Relaxed structures from a DFT study of an adlayer of CH3C on Al-terminated γ-TiAl(110)

They can include metastable forms and reference structures, such as a clean host or a free molecule. Learned potentials proposed many of the starting structures, and made any amorphous part.

A slab (Al48C26H39Ti36), relaxed in rev-vdW-DF2 with the first 48 atoms held:
149
Lattice="12.1905 0 0 -4.0635 11.2331 0 0 0 25" pbc="T T F"
Al 0 1.404 6
Al 4.064 1.404 6
Al 8.127 1.404 6
Al 0 4.212 6
Al 4.064 4.212 6
Al 8.127 4.212 6
Al 0 7.021 6
Al 4.064 7.021 6
Al 8.127 7.021 6
Al 0 9.829 6
Al 4.064 9.829 6
Al 8.127 9.829 6
Ti 2.032 0 7.404
Ti 6.095 0 7.404
Ti 10.159 0 7.404
Ti 2.032 2.808 7.404
Ti 6.095 2.808 7.404
Ti 10.159 2.808 7.404
Ti -2.032 5.617 7.404
Ti 2.032 5.617 7.404
Ti 6.095 5.617 7.404
Ti -2.032 8.425 7.404
Ti 2.032 8.425 7.404
Ti 6.095 8.425 7.404
Al 0 1.404 8.808
Al 4.064 1.404 8.808
Al 8.127 1.404 8.808
Al 0 4.212 8.808
Al 4.064 4.212 8.808
Al 8.127 4.212 8.808
Al 0 7.021 8.808
Al 4.064 7.021 8.808
Al 8.127 7.021 8.808
Al 0 9.829 8.808
Al 4.064 9.829 8.808
Al 8.127 9.829 8.808
Ti 2.032 0 10.212
Ti 6.095 0 10.212
Ti 10.159 0 10.212
Ti 2.032 2.808 10.212
Ti 6.095 2.808 10.212
Ti 10.159 2.808 10.212
Ti -2.032 5.617 10.212
Ti 2.032 5.617 10.212
Ti 6.095 5.617 10.212
Ti -2.032 8.425 10.212
Ti 2.032 8.425 10.212
Ti 6.095 8.425 10.212
Al 8.135 7.112 11.541
Al 8.119 1.433 11.566
Al 0.019 4.243 11.639
Al 8.104 4.199 11.558
Al -0.032 6.977 11.646
Al 4.061 9.737 11.613
Al 0.002 1.379 11.679
Al 0.001 9.897 11.682
Al 8.148 9.878 11.7
Al 4.065 1.384 11.785
Al 4.014 4.249 11.762
Al 4.078 6.977 11.789
Ti 10.044 5.599 12.889
Ti 1.893 8.326 12.931
Ti 10.024 0.048 13.046
Ti 6.35 5.687 13.007
Ti 2.254 11.176 12.969
Ti 1.931 2.838 13.075
Ti 10.171 2.826 13.094
Ti 6.075 2.886 13.058
Ti -1.927 8.54 13.093
Ti 6.014 8.534 13.207
Al 8.283 7.202 14.159
Al 8.07 1.518 14.255
Al 8.053 4.242 14.302
Al -0.092 4.185 14.44
Al 3.652 9.494 14.419
Al 7.985 9.844 14.416
Al -0.143 1.468 14.481
Al -0.371 6.925 14.501
Ti 2.234 0.135 14.606
Al 3.937 3.912 14.561
Ti 2.11 5.921 14.621
Al 0.289 9.624 14.601
C 10.005 1.211 14.73
C 10.037 4.668 14.669
Al 4.916 1.111 14.775
C 2.287 2.5 14.912
Al 4.931 6.757 14.866
C 1.873 8.194 14.879
C 6.842 0.038 14.959
C 6.936 5.92 14.98
C -1.551 8.547 15.024
C 5.621 2.947 15.05
C 5.335 8.765 15.152
C -3.469 11.21 15.689
C 3.668 5.547 15.794
C 0.544 5.583 15.751
C -0.294 11.127 15.846
C 9.827 4.564 16.19
C 9.94 1.382 16.258
C 2.3 2.572 16.42
C 1.997 8.126 16.399
C 6.847 0.079 16.497
C 6.088 3.249 16.459
H 8.875 4.07 16.487
C 7.1 6.319 16.477
C -1.925 8.438 16.488
H 9.048 1.936 16.609
H 6.136 4.329 16.616
H 7.622 7.281 16.633
C 5.571 9.037 16.642
H 10.789 1.951 16.68
H 7.109 2.865 16.67
H 10.589 3.971 16.713
H 9.806 5.556 16.66
H 2.132 7.09 16.735
H -2.956 8.8 16.662
H 9.932 0.417 16.776
H 3.303 2.773 16.838
H 1.644 3.387 16.766
H -1.901 7.395 16.847
H 2.885 8.657 16.783
H 7.857 0.029 16.93
H 6.394 0.988 16.921
H 1.969 1.644 16.899
H 1.113 8.503 16.948
H 6.639 9.008 16.914
H 2.212 10.487 16.932
H 6.139 6.429 17.013
H 5.196 10.017 16.968
H 7.663 5.58 17.062
H -1.272 9.006 17.166
C -3.752 11.183 17.188
H 5.443 2.85 17.267
C 3.749 5.436 17.319
C 0.294 5.55 17.257
H 5.074 8.308 17.311
C -0.205 11.153 17.371
H 7.473 10.738 17.465
H 0.314 0.955 17.645
H 0.161 4.523 17.641
H -0.596 6.106 17.591
H 2.918 4.851 17.742
H 4.668 4.967 17.701
H -2.991 10.597 17.731
H 4.349 0.83 17.759
H 1.135 5.973 17.832
H 3.7 6.43 17.804
H 0.365 10.311 17.802
H -1.196 11.125 17.853

A slab (Al48C26H39Ti36), relaxed in rev-vdW-DF2 with the first 48 atoms held:
149
Lattice="12.1905 0 0 -4.0635 11.2331 0 0 0 25" pbc="T T F"
Al 0 1.404 6
Al 4.064 1.404 6
Al 8.127 1.404 6
Al 0 4.212 6
Al 4.064 4.212 6
Al 8.127 4.212 6
Al 0 7.021 6
Al 4.064 7.021 6
Al 8.127 7.021 6
Al 0 9.829 6
Al 4.064 9.829 6
Al 8.127 9.829 6
Ti 2.032 0 7.404
Ti 6.095 0 7.404
Ti 10.159 0 7.404
Ti 2.032 2.808 7.404
Ti 6.095 2.808 7.404
Ti 10.159 2.808 7.404
Ti -2.032 5.617 7.404
Ti 2.032 5.617 7.404
Ti 6.095 5.617 7.404
Ti -2.032 8.425 7.404
Ti 2.032 8.425 7.404
Ti 6.095 8.425 7.404
Al 0 1.404 8.808
Al 4.064 1.404 8.808
Al 8.127 1.404 8.808
Al 0 4.212 8.808
Al 4.064 4.212 8.808
Al 8.127 4.212 8.808
Al 0 7.021 8.808
Al 4.064 7.021 8.808
Al 8.127 7.021 8.808
Al 0 9.829 8.808
Al 4.064 9.829 8.808
Al 8.127 9.829 8.808
Ti 2.032 0 10.212
Ti 6.095 0 10.212
Ti 10.159 0 10.212
Ti 2.032 2.808 10.212
Ti 6.095 2.808 10.212
Ti 10.159 2.808 10.212
Ti -2.032 5.617 10.212
Ti 2.032 5.617 10.212
Ti 6.095 5.617 10.212
Ti -2.032 8.425 10.212
Ti 2.032 8.425 10.212
Ti 6.095 8.425 10.212
Al 8.132 7.112 11.539
Al 8.12 1.431 11.568
Al 8.105 4.191 11.562
Al 0.015 4.25 11.633
Al -0.027 6.98 11.649
Al 4.063 9.738 11.615
Al -0.006 1.375 11.671
Al 0 9.899 11.682
Al 8.148 9.88 11.692
Al 4.068 1.385 11.799
Al 4.011 4.246 11.78
Al 4.078 6.975 11.796
Ti 10.039 5.608 12.889
Ti 1.9 8.34 12.923
Ti 1.913 2.836 13.041
Ti 6.36 5.679 13.014
Ti 2.273 11.172 12.999
Ti 10.025 0.048 13.072
Ti 10.189 2.831 13.086
Ti 6.061 2.891 13.103
Ti -1.939 8.533 13.077
Ti 6.035 8.527 13.178
Al 8.084 1.524 14.246
Al 8.267 7.2 14.163
Al 8.069 4.233 14.304
Al -0.091 4.189 14.415
Al 3.646 9.476 14.447
Al 8.006 9.843 14.403
Al -0.137 1.471 14.476
Ti 2.129 5.888 14.5
Al -0.318 6.95 14.472
Ti 2.227 0.145 14.554
Al 3.889 3.867 14.596
Al 0.271 9.633 14.59
C 10.044 4.688 14.674
Al 4.947 1.098 14.804
C 10.014 1.211 14.755
Al 4.899 6.764 14.842
C 2.152 2.546 14.908
C 1.866 8.199 14.87
C 6.867 0.044 14.972
C 6.913 5.898 14.972
C -1.532 8.524 15.006
C 5.586 2.951 15.086
C 5.328 8.749 15.139
C 0.601 5.598 15.687
C -3.429 11.212 15.681
C 3.605 5.576 15.767
C -0.313 11.153 15.827
C 9.861 4.636 16.201
C 9.961 1.481 16.267
C 1.983 2.674 16.399
C 1.927 8.335 16.394
C 7.042 0.183 16.509
C 5.957 3.211 16.541
H 8.885 4.221 16.53
C 7.13 6.22 16.474
C -1.905 8.415 16.467
H 9.191 2.217 16.552
H 9.905 5.642 16.64
H -2.986 8.605 16.617
C 5.717 9.087 16.577
H 10.899 1.904 16.679
H 0.936 2.47 16.706
H 7.051 3.133 16.72
H 2.178 3.705 16.72
H 10.597 4.016 16.727
H 8.001 6.866 16.696
H 1.811 9.377 16.727
H 7.426 1.158 16.837
H 2.888 7.981 16.805
H 6.773 8.856 16.805
H 5.599 10.156 16.788
H 9.748 0.581 16.856
H 5.664 4.215 16.857
H 6.278 6.754 16.922
H -1.705 7.414 16.886
H 1.139 7.765 16.906
H 3.662 10.669 16.94
H 6.088 0.06 17.04
H 2.616 1.999 16.991
H 7.269 5.323 17.092
H -1.369 9.121 17.114
C 0.396 5.523 17.196
C -3.723 11.133 17.173
H 5.485 2.524 17.267
C 3.76 5.537 17.291
H 5.109 8.563 17.343
H 7.41 10.991 17.428
C -0.28 11.155 17.358
H 0.227 4.492 17.552
H -0.455 6.109 17.58
H -3.189 10.292 17.642
H 0.668 0.805 17.713
H 3.489 4.564 17.734
H 4.774 5.747 17.669
H 1.281 5.882 17.744
H 4.253 0.831 17.777
H 3.111 6.281 17.784
H 0.282 10.308 17.796
H -1.286 11.114 17.805

A slab (Al48C26H39Ti36), relaxed in rev-vdW-DF2 with the first 48 atoms held:
149
Lattice="12.1905 0 0 -4.0635 11.2331 0 0 0 25" pbc="T T F"
Al 0 1.404 6
Al 4.064 1.404 6
Al 8.127 1.404 6
Al 0 4.212 6
Al 4.064 4.212 6
Al 8.127 4.212 6
Al 0 7.021 6
Al 4.064 7.021 6
Al 8.127 7.021 6
Al 0 9.829 6
Al 4.064 9.829 6
Al 8.127 9.829 6
Ti 2.032 0 7.404
Ti 6.095 0 7.404
Ti 10.159 0 7.404
Ti 2.032 2.808 7.404
Ti 6.095 2.808 7.404
Ti 10.159 2.808 7.404
Ti -2.032 5.617 7.404
Ti 2.032 5.617 7.404
Ti 6.095 5.617 7.404
Ti -2.032 8.425 7.404
Ti 2.032 8.425 7.404
Ti 6.095 8.425 7.404
Al 0 1.404 8.808
Al 4.064 1.404 8.808
Al 8.127 1.404 8.808
Al 0 4.212 8.808
Al 4.064 4.212 8.808
Al 8.127 4.212 8.808
Al 0 7.021 8.808
Al 4.064 7.021 8.808
Al 8.127 7.021 8.808
Al 0 9.829 8.808
Al 4.064 9.829 8.808
Al 8.127 9.829 8.808
Ti 2.032 0 10.212
Ti 6.095 0 10.212
Ti 10.159 0 10.212
Ti 2.032 2.808 10.212
Ti 6.095 2.808 10.212
Ti 10.159 2.808 10.212
Ti -2.032 5.617 10.212
Ti 2.032 5.617 10.212
Ti 6.095 5.617 10.212
Ti -2.032 8.425 10.212
Ti 2.032 8.425 10.212
Ti 6.095 8.425 10.212
Al 8.153 1.347 11.615
Al 4.037 1.375 11.648
Al 4.049 4.165 11.567
Al 8.117 4.278 11.633
Al 8.181 7.007 11.645
Al 4.047 7.083 11.573
Al -0.043 9.88 11.635
Al -0.049 1.405 11.724
Al -0.005 6.964 11.68
Al 4.12 9.829 11.707
Al 8.14 9.832 11.688
Al -0.003 4.216 11.792
Ti 2.202 5.63 12.893
Ti 6.116 0.05 13.023
Ti 2.039 2.7 13.036
Ti 9.975 2.843 12.951
Ti 5.994 5.59 12.97
Ti -1.929 8.425 12.993
Ti 1.926 8.563 13
Ti 6.17 2.79 13.083
Ti 6.091 8.317 13.137
Ti 6.155 11.112 13.794
Al 4.034 4.12 14.263
Al 8.114 6.923 14.314
Al 3.829 6.968 14.311
Al 8.17 9.429 14.35
Ti 1.797 0.212 14.444
Al 4.154 1.471 14.416
Al 8.153 1.473 14.37
Al -0.348 1.895 14.448
Al 0.34 7.117 14.447
Al -0.05 9.876 14.416
Al 7.987 4.184 14.457
Ti -1.788 5.384 14.481
Al 3.978 9.619 14.468
C 6.153 1.225 14.703
C 5.966 4.564 14.7
Al 0.946 4.448 14.806
C 10.193 3.103 14.858
C -2.003 8.879 14.88
C 1.793 8.871 14.949
C 1.442 2.489 15.028
C 2.763 5.447 15.047
C 5.255 8.055 15.006
C 7.855 11.221 15.134
C 4.892 11.161 15.37
C 3.35 0.114 15.672
C 8.833 5.622 15.653
C -0.296 5.727 15.762
C 6.192 1.412 16.226
C 5.793 4.533 16.229
C 10.099 2.928 16.363
C 5.789 8.091 16.424
C -1.937 8.584 16.363
C 1.826 2.613 16.511
H -1.924 7.494 16.472
C 1.97 8.971 16.46
H 5.321 1.957 16.627
H 7.053 2.017 16.572
H 2.91 2.829 16.613
H 4.897 3.98 16.574
H 5.686 5.553 16.62
C 2.829 5.805 16.554
H 6.625 7.387 16.555
H 6.202 9.083 16.649
H 10.317 1.892 16.659
H 9.077 3.136 16.741
C 8.094 11.168 16.655
H 6.242 0.465 16.776
H 6.628 4.06 16.769
H 2.008 6.471 16.841
H 2.89 8.469 16.805
H -1.026 8.964 16.849
H 2.048 10.014 16.793
H 10.772 3.591 16.928
H 3.762 6.31 16.854
H -3.022 11.117 16.907
C 4.802 11.126 16.899
H 1.139 8.524 17.035
H -2.782 8.967 16.958
H 1.63 1.719 17.113
H 1.294 3.423 17.051
C 8.555 5.758 17.145
H 7.655 10.273 17.13
C 3.568 0.071 17.177
H 11.77 0.807 17.206
H 2.76 4.925 17.214
H 5.051 7.872 17.222
H 8.466 0.815 17.349
C -0.273 5.804 17.291
H 4.178 10.31 17.301
H 7.497 5.841 17.422
H 5.794 10.982 17.352
H 0.331 10.659 17.512
H 3.778 1.063 17.608
H 9.036 6.652 17.572
H 8.946 4.899 17.718
H -1.238 5.524 17.741
H -0.049 6.817 17.669
H -1.39 10.934 17.715
H 0.479 5.146 17.76

A slab (Al48C26H39Ti36), relaxed in rev-vdW-DF2 with the first 48 atoms held:
149
Lattice="12.1905 0 0 -4.0635 11.2331 0 0 0 25" pbc="T T F"
Al 0 1.404 6
Al 4.064 1.404 6
Al 8.127 1.404 6
Al 0 4.212 6
Al 4.064 4.212 6
Al 8.127 4.212 6
Al 0 7.021 6
Al 4.064 7.021 6
Al 8.127 7.021 6
Al 0 9.829 6
Al 4.064 9.829 6
Al 8.127 9.829 6
Ti 2.032 0 7.404
Ti 6.095 0 7.404
Ti 10.159 0 7.404
Ti 2.032 2.808 7.404
Ti 6.095 2.808 7.404
Ti 10.159 2.808 7.404
Ti -2.032 5.617 7.404
Ti 2.032 5.617 7.404
Ti 6.095 5.617 7.404
Ti -2.032 8.425 7.404
Ti 2.032 8.425 7.404
Ti 6.095 8.425 7.404
Al 0 1.404 8.808
Al 4.064 1.404 8.808
Al 8.127 1.404 8.808
Al 0 4.212 8.808
Al 4.064 4.212 8.808
Al 8.127 4.212 8.808
Al 0 7.021 8.808
Al 4.064 7.021 8.808
Al 8.127 7.021 8.808
Al 0 9.829 8.808
Al 4.064 9.829 8.808
Al 8.127 9.829 8.808
Ti 2.032 0 10.212
Ti 6.095 0 10.212
Ti 10.159 0 10.212
Ti 2.032 2.808 10.212
Ti 6.095 2.808 10.212
Ti 10.159 2.808 10.212
Ti -2.032 5.617 10.212
Ti 2.032 5.617 10.212
Ti 6.095 5.617 10.212
Ti -2.032 8.425 10.212
Ti 2.032 8.425 10.212
Ti 6.095 8.425 10.212
Al 8.148 7.102 11.543
Al 8.116 1.425 11.599
Al 8.118 4.207 11.57
Al -0.045 6.966 11.631
Al 4.043 9.744 11.629
Al -0.002 1.361 11.679
Al 4.085 1.406 11.725
Al 0.03 4.238 11.653
Al 4.029 4.232 11.743
Al 0.006 9.909 11.666
Al 8.147 9.879 11.701
Al 4.052 6.983 11.775
Ti 10.063 5.59 12.909
Ti 6.274 5.71 12.934
Ti 1.855 8.294 12.891
Ti 10.194 2.799 13.029
Ti 10.001 0.048 13.096
Ti 1.938 2.781 13.077
Ti 6.222 2.885 13.079
Ti -1.905 8.565 13.082
Ti 2.206 11.188 13.059
Ti 6.051 8.486 13.177
Al 8.347 7.235 14.171
Al 8.044 4.439 14.345
Al 8.027 1.412 14.377
Al 4.066 3.955 14.426
Al -0.147 4.195 14.444
Al 3.617 9.386 14.386
Al 7.959 9.839 14.425
Al -0.17 1.436 14.499
Ti 2.108 5.834 14.535
Al -0.293 7.016 14.486
Al 4.541 1.386 14.606
Al 0.419 9.73 14.624
Ti 2.206 0.024 14.709
C 10.014 4.731 14.719
C 9.977 1.288 14.768
C 1.841 8.111 14.843
C 2.589 2.423 14.884
C 6.876 6.109 14.902
Al 4.878 6.79 14.871
C 6.959 2.956 15.008
C -1.467 8.669 15.006
C 2.733 11.117 14.959
C 5.286 8.756 15.131
C 3.684 5.47 15.725
C 0.574 5.596 15.716
C -3.524 11.185 15.739
C -0.25 11.184 15.865
C 10.017 1.593 16.281
C 9.823 4.725 16.253
C 2.393 2.553 16.387
C 6.408 3.003 16.421
C 6.901 6.249 16.45
C 1.866 8.188 16.376
C 7.101 0.02 16.458
H 5.751 3.875 16.544
C -1.858 8.512 16.469
C 5.723 9.147 16.535
H 10.961 2.072 16.617
H 9.232 2.299 16.595
H 1.725 3.403 16.592
H 8.871 4.28 16.597
H 9.823 5.756 16.636
H -2.957 8.602 16.599
H 7.573 0.975 16.746
H 5.764 2.132 16.663
H 2.271 9.14 16.746
H 5.732 10.237 16.651
H 1.931 1.658 16.821
H 10.594 4.174 16.804
H 7.703 6.903 16.831
H 2.485 7.397 16.82
H 0.866 8.082 16.832
H 6.749 8.814 16.776
H 3.719 10.484 16.849
H 9.896 0.698 16.906
H 7.043 5.276 16.938
H 5.972 6.647 16.901
H -1.574 7.532 16.889
H 3.321 2.719 16.96
H -1.41 9.262 17.134
H 2.118 11.202 17.052
H 7.167 3.047 17.234
C 0.39 5.552 17.227
C -3.766 11.162 17.242
C 3.764 5.367 17.253
H 5.074 8.751 17.343
C -0.132 11.21 17.386
H 7.449 10.755 17.543
H 0.327 4.516 17.61
H 4.654 4.835 17.631
H -0.514 6.057 17.605
H 0.356 0.935 17.692
H 2.899 4.845 17.686
H 3.798 6.361 17.74
H 4.482 0.855 17.768
H 1.234 6.018 17.759
H 0.381 10.323 17.801
H -3.012 10.548 17.764
H 2.947 0.019 17.886
